Relaxed surfaces of Nd2BiO2 (Cmce)

Miller indices refer to the conventional cell with roughly a = 13.9 Å, b = 5.7 Å, c = 11.3 Å. A slab's termination, or an adsorbate's site, needn't be the most stable one. Unless it was free, the lattice is the bulk crystal's, which may come from another functional.

A (312) slab (16 Bi, 32 Nd and 32 O atoms), relaxed in r2SCAN+rVV10:
80
Lattice="10.9898 0 0 -2.2073 13.3821 0 0 0 26.1888" pbc="T T F"
O -0.106 7.261 7.711
O 6.503 0.547 7.815
O 8.659 3.903 7.779
O 2.157 10.6 7.772
Nd -0.479 5.113 8.44
Nd 1.769 8.434 8.443
Nd 8.323 1.743 8.542
Nd 3.983 11.76 8.545
Bi 7.818 11.966 8.476
Bi 0.824 1.533 8.611
Nd 4.671 1.695 8.638
Nd 6.884 5.128 8.611
Nd 9.1 8.479 8.585
Nd 0.318 11.755 8.63
Bi 5.451 8.611 8.662
Bi 2.932 5.172 8.86
O 6.47 2.961 9.283
O 8.731 6.294 9.273
O -0.012 9.589 9.305
O 2.16 12.946 9.347
O 6.609 5.289 10.838
O 8.822 8.635 10.826
O 4.384 1.914 10.868
O 0.022 11.943 10.877
Bi 1.184 6.397 11.368
Nd 4.755 6.53 11.549
Nd 6.938 9.874 11.539
Nd 2.519 3.119 11.591
Nd 6.225 3.128 11.629
Bi 9.79 3.171 11.644
Nd 8.447 6.492 11.622
Nd -0.344 9.798 11.645
Bi 3.261 9.847 11.56
Nd -1.882 13.157 11.568
Nd 1.834 13.137 11.674
Bi 5.359 13.257 11.69
O 4.397 4.328 12.336
O 6.625 7.695 12.331
O 2.188 0.948 12.374
O 8.808 10.991 12.365
O 4.388 6.758 13.815
O 6.55 10.097 13.824
O 10.94 0.011 13.858
O 2.178 3.378 13.853
Bi 7.775 4.535 14.545
Bi -0.992 7.831 14.499
Nd 2.533 7.951 14.515
Nd 4.711 11.29 14.544
Nd 1.82 1.176 14.64
Nd 9.118 1.214 14.567
Nd 0.35 4.578 14.56
Nd 4.057 4.587 14.598
Nd 6.249 7.931 14.621
Bi 1.107 11.24 14.629
Nd 8.419 11.214 14.65
Bi 5.391 1.309 14.821
O 2.191 5.791 15.321
O 4.346 9.144 15.312
O -0.034 2.416 15.35
O 6.536 12.453 15.363
O 2.207 8.142 16.842
O 8.834 1.411 16.915
O 0.105 4.744 16.906
O 4.38 11.499 16.884
Bi 3.643 2.533 17.329
Bi -1.083 12.477 17.527
Nd -0.309 2.577 17.577
Nd 1.904 6.011 17.55
Nd 9.242 5.963 17.647
Bi 5.752 6.172 17.577
Nd 0.385 9.328 17.644
Nd 4.05 9.333 17.559
Nd 6.258 12.609 17.604
Nd 7.054 2.593 17.748
Bi 7.54 9.122 17.713
Nd 2.598 12.653 17.746
O 8.906 3.803 18.41
O 0.073 7.158 18.374
O 2.211 10.487 18.417
O 6.681 0.444 18.478

A (311) slab (16 Bi, 32 Nd and 32 O atoms), relaxed in r2SCAN+rVV10:
80
Lattice="10.9898 0 0 4.3912 11.8495 0 0 0 29.1322" pbc="T T F"
O 8.781 11.364 7.83
Nd 2.695 0.998 8.195
Bi 9.478 1.315 8.42
O 6.454 8.384 8.54
Nd 6.183 0.69 8.589
O 4.536 2.18 8.599
Bi 11.857 9.389 9.108
Nd 8.317 9.546 9.097
Nd 4.647 9.734 9.119
O 4.397 5.254 9.354
O 6.518 11.038 9.454
Bi 10.045 6.656 9.737
Nd 6.19 6.498 9.796
Nd 2.542 6.509 9.935
O 2.214 1.918 10.202
O 4.377 7.863 10.341
Nd 4.14 3.324 10.55
Bi 7.848 3.265 10.542
Nd 11.323 3.238 10.727
O 2.216 4.575 11.086
O 4.392 10.508 11.231
Nd 1.85 0.041 11.616
Nd 9.125 0.01 11.61
Bi 9.708 11.793 11.726
O 11.013 1.352 12.032
O 13.227 7.256 12.075
Nd 11.333 8.599 12.448
Bi 7.502 8.497 12.517
Nd 4.034 8.622 12.546
O 11.04 4.036 12.858
O 13.163 9.952 12.928
Bi 5.717 5.545 13.085
Nd 9.182 5.41 13.231
Nd 12.872 5.35 13.307
O 8.806 0.808 13.752
O 11.019 6.712 13.75
Bi 3.474 2.178 13.942
Nd 6.979 2.182 14.068
Nd 10.661 2.152 14.178
O 8.836 3.517 14.533
O 10.937 9.42 14.6
Nd 9.111 10.786 14.954
Nd 12.793 10.755 15.064
Bi 5.309 10.759 15.19
O 6.575 0.28 15.38
O 8.753 6.226 15.382
Nd 6.9 7.588 15.826
Nd 10.59 7.527 15.901
Bi 3.066 7.393 16.047
O 6.609 2.985 16.204
O 8.732 8.901 16.274
Nd 4.748 4.316 16.586
Bi 12.27 4.44 16.615
Nd 8.439 4.338 16.684
O 6.545 5.682 17.057
O 8.759 11.585 17.101
Bi 10.064 1.144 17.406
Nd 2.541 1.047 17.516
Nd 6.256 1.078 17.522
O 4.391 2.429 17.901
O 6.566 8.362 18.046
Nd 8.449 9.7 18.405
Nd 4.642 9.614 18.582
Bi 11.925 9.672 18.59
O 4.406 5.075 18.792
O 6.569 11.019 18.931
Nd 6.24 6.428 19.197
Nd 2.592 6.439 19.336
Bi 9.727 6.282 19.395
O 2.264 1.899 19.678
O 4.386 7.684 19.778
Nd 4.135 3.203 20.013
Nd 11.455 3.391 20.035
Bi 7.916 3.548 20.024
Nd 9.198 0.398 20.543
O 4.247 10.757 20.533
O 2.328 4.553 20.592
Bi 10.294 11.623 20.712
Nd 1.696 0.09 20.937
O 10.991 1.573 21.303

A (100) slab (8 Bi, 16 Nd and 16 O atoms), relaxed in r2SCAN+rVV10:
40
Lattice="5.6721 0 0 0 11.2926 0 0 0 29.4322" pbc="T T F"
Bi 4.575 4.553 7.828
Bi 1.097 6.74 7.828
Nd 4.304 1.63 10.097
Nd 1.368 9.662 10.097
Nd 1.424 4.383 10.264
Nd 4.248 6.909 10.264
O 0 0 11.01
O 2.836 0 10.95
O 2.862 2.818 11.309
O 2.81 8.474 11.309
O 0.041 2.816 11.351
O 5.631 8.476 11.351
O 0 5.646 11.545
O 2.836 5.646 11.541
Nd 1.452 1.322 12.391
Nd 4.22 9.97 12.391
Nd 4.268 4.192 12.659
Nd 1.404 7.1 12.659
Bi 4.378 1.341 14.629
Bi 1.294 9.951 14.629
Bi 1.542 4.305 14.803
Bi 4.13 6.988 14.803
Nd 1.432 1.454 16.773
Nd 4.24 9.839 16.773
Nd 4.288 4.324 17.041
Nd 1.384 6.969 17.041
O 0 0 17.891
O 2.836 0 17.887
O 0.026 2.828 18.123
O 2.877 2.83 18.081
O 2.795 8.462 18.081
O 5.646 8.464 18.123
O 2.836 5.646 18.422
O 0 5.646 18.482
Nd 4.26 1.263 19.168
Nd 1.412 10.03 19.168
Nd 1.468 4.016 19.335
Nd 4.204 7.277 19.335
Bi 1.739 1.094 21.604
Bi 3.933 10.199 21.604

A (112) slab (12 Bi, 24 Nd and 24 O atoms), relaxed in r2SCAN+rVV10 with the first 24 atoms held:
60
Lattice="7.512 0 0 -3.2292 15.423 0 0 0 26.817" pbc="T T F"
Bi 1.708 3.819 11.239
Bi 2.779 7.811 11.366
Bi 3.645 11.19 11.606
Bi -2.796 15.181 11.732
O 4.301 0.892 12.45
O 5.385 4.789 12.406
O -1.089 8.609 12.444
O -0.032 12.423 12.488
Nd 5.935 2.541 12.749
Nd -0.506 6.397 12.749
Nd 0.537 10.207 12.798
Nd 1.608 14.063 12.798
Nd 2.675 1.36 14.019
Nd 3.746 5.216 14.019
Nd 4.789 9.026 14.068
Nd -1.652 12.882 14.068
O 4.314 3 14.329
O 5.372 6.814 14.373
O -1.102 10.634 14.411
O -0.018 14.531 14.367
Bi 7.079 0.242 15.085
Bi 0.637 4.233 15.211
Bi 1.504 7.612 15.451
Bi 2.575 11.604 15.578
Bi 2.477 3.616 8.249
O 6.373 4.561 8.499
O 0 8.353 8.526
O 5.295 0.61 8.559
O 1.123 12.106 8.591
Bi -1.989 14.998 8.647
Nd 6.833 2.316 8.771
Nd 0.431 6.089 8.874
Nd 2.541 13.889 8.922
Nd 1.511 9.947 9.039
Nd 4.807 4.897 10.147
Nd 3.736 1.091 10.163
Nd -1.627 8.746 10.221
Nd -0.525 12.645 10.221
O 5.435 2.701 10.504
O -1.09 6.577 10.493
O -0.064 10.381 10.522
O 1.074 14.225 10.578
O 3.209 1.198 16.239
O 4.347 5.042 16.294
O 5.373 8.846 16.324
O -1.152 12.722 16.313
Nd 4.808 2.778 16.596
Nd 5.91 6.677 16.596
Nd -0.524 10.526 16.67
Nd 0.547 14.332 16.653
Nd 2.771 5.476 17.778
Nd 1.742 1.534 17.895
Nd 3.852 9.334 17.943
Nd -2.55 13.107 18.046
Bi 6.272 0.425 18.17
O 3.16 3.317 18.226
O 4.283 7.07 18.291
O -2.09 10.862 18.318
O -1.012 14.813 18.258
Bi 1.806 11.807 18.568
